Relaxed crystal structures

Na2VSi2O7 (C2/c), relaxed in r2SCAN+U:
{"group": "C2/c", "cell": {"a": 9.325, "b": 4.929, "c": 11.746, "beta": 101.86}, "sites": [["V", "4c", 0.25, 0.25, 0], ["Si", "8f", 0.9577, 0.2139, 0.1215], ["Na", "8f", 0.1482, 0.7059, 0.1822], ["O", "8f", 0.1129, 0.1239, 0.0934], ["O", "8f", 0.8681, 0.4447, 0.0377], ["O", "8f", 0.8576, 0.9537, 0.1382], ["O", "4e", 0, 0.3711, 0.25]]}

Rb2V(PO4)2 (P-1), relaxed in r2SCAN+U:
{"group": "P-1", "cell": {"a": 5.009, "b": 5.013, "c": 9.232, "alpha": 89.91, "beta": 89.87, "gamma": 60.82}, "sites": [["Rb", "2i", 0.3303, 0.3328, 0.3518], ["V", "1a", 0, 0, 0], ["P", "2i", 0.3373, 0.3313, 0.8257], ["O", "2i", 0.0904, 0.2532, 0.8829], ["O", "2i", 0.2694, 0.6465, 0.8816], ["O", "2i", 0.3285, 0.3325, 0.6612], ["O", "2i", 0.3439, 0.9188, 0.1243]]}

K2BaV2(PO4)4 (P-1), relaxed in r2SCAN+U:
{"group": "P-1", "cell": {"a": 4.899, "b": 4.904, "c": 16.555, "alpha": 89.66, "beta": 89.6, "gamma": 60.62}, "sites": [["K", "2i", 0.3304, 0.3343, 0.4205], ["Ba", "1a", 0, 0, 0], ["V", "2i", 0.0001, 0.9954, 0.7707], ["P", "2i", 0.3368, 0.3296, 0.6729], ["P", "2i", 0.3387, 0.3377, 0.129], ["O", "2i", 0.0728, 0.2692, 0.7056], ["O", "2i", 0.0834, 0.2652, 0.1623], ["O", "2i", 0.2759, 0.6589, 0.1589], ["O", "2i", 0.2873, 0.6448, 0.7043], ["O", "2i", 0.3263, 0.3335, 0.5812], ["O", "2i", 0.3292, 0.3358, 0.0377], ["O", "2i", 0.3354, 0.9228, 0.8433], ["O", "2i", 0.3427, 0.9381, 0.2994]]}

K2BaV2(PO4)4 (C2/m), relaxed in r2SCAN+U:
{"group": "C2/m", "cell": {"a": 8.202, "b": 5.26, "c": 16.192, "beta": 93.18}, "sites": [["Ba", "2a", 0, 0, 0], ["V", "4i", 0.9835, 0, 0.2365], ["K", "4i", 0.7093, 0, 0.4181], ["P", "4i", 0.3454, 0, 0.3317], ["P", "4i", 0.6216, 0, 0.1401], ["O", "4i", 0.2044, 0, 0.2638], ["O", "4i", 0.2855, 0, 0.418], ["O", "8j", 0.4501, 0.2402, 0.3202], ["O", "4i", 0.7605, 0, 0.2091], ["O", "4i", 0.6823, 0, 0.0537], ["O", "8j", 0.5166, 0.2411, 0.1514]]}

K2BaV2(PO4)4 (Cm), relaxed in r2SCAN+U:
{"group": "Cm", "cell": {"a": 11.783, "b": 11.741, "c": 5.441, "beta": 89.89}, "sites": [["Ba", "2a", 0.1679, 0, -0.0114], ["K", "4b", 0.0055, 0.3281, -0.0019], ["V", "4b", 0.2491, 0.2466, 0.4698], ["P", "2a", 0.3729, 0, 0.4614], ["P", "2a", 0.6283, 0, 0.5001], ["P", "4b", 0.0003, 0.1282, 0.48], ["O", "4b", 0.2442, 0.2269, 0.7592], ["O", "2a", 0.3657, 0, 0.7354], ["O", "2a", 0.6135, 0, 0.7703], ["O", "4b", 0.014, 0.1266, 0.7519], ["O", "2a", 0.5014, 0, 0.3672], ["O", "2a", -0.0103, 0, 0.3719], ["O", "4b", 0.1062, 0.1729, 0.3409], ["O", "4b", 0.8972, 0.1903, 0.3825], ["O", "4b", 0.319, 0.104, 0.335], ["O", "4b", 0.6801, 0.1074, 0.3882]]}

K2V(PO4)2 (C2/m), relaxed in r2SCAN+U:
{"group": "C2/m", "cell": {"a": 8.36, "b": 5.296, "c": 8.38, "beta": 91.22}, "sites": [["V", "2a", 0, 0, 0], ["K", "4i", 0.7126, 0, 0.3397], ["P", "4i", 0.3557, 0, 0.1776], ["O", "4i", 0.2241, 0, 0.0461], ["O", "4i", 0.2924, 0, 0.3445], ["O", "8j", 0.463, 0.2379, 0.1569]]}

K2V(PO4)2 (P212121), relaxed in r2SCAN+U:
{"group": "P2_12_12_1", "cell": {"a": 6.961, "b": 8.945, "c": 12.539}, "sites": [["K", "4a", 0.2202, 0.1773, 0.4176], ["K", "4a", 0.2303, 0.6102, 0.5934], ["V", "4a", 0.2462, 0.2386, 0.8115], ["P", "4a", -0.0051, 0.0309, 0.6484], ["P", "4a", 0.0964, 0.0186, 0.1637], ["O", "4a", 0.0002, 0.6716, 0.3252], ["O", "4a", 0.0333, 0.9199, 0.0748], ["O", "4a", 0.0514, 0.1747, 0.7086], ["O", "4a", 0.0678, 0.5645, 0.9627], ["O", "4a", 0.1023, 0.9425, 0.2739], ["O", "4a", 0.1493, 0.4441, 0.7832], ["O", "4a", 0.1621, 0.2, 0.9268], ["O", "4a", 0.1833, 0.9261, 0.6443]]}
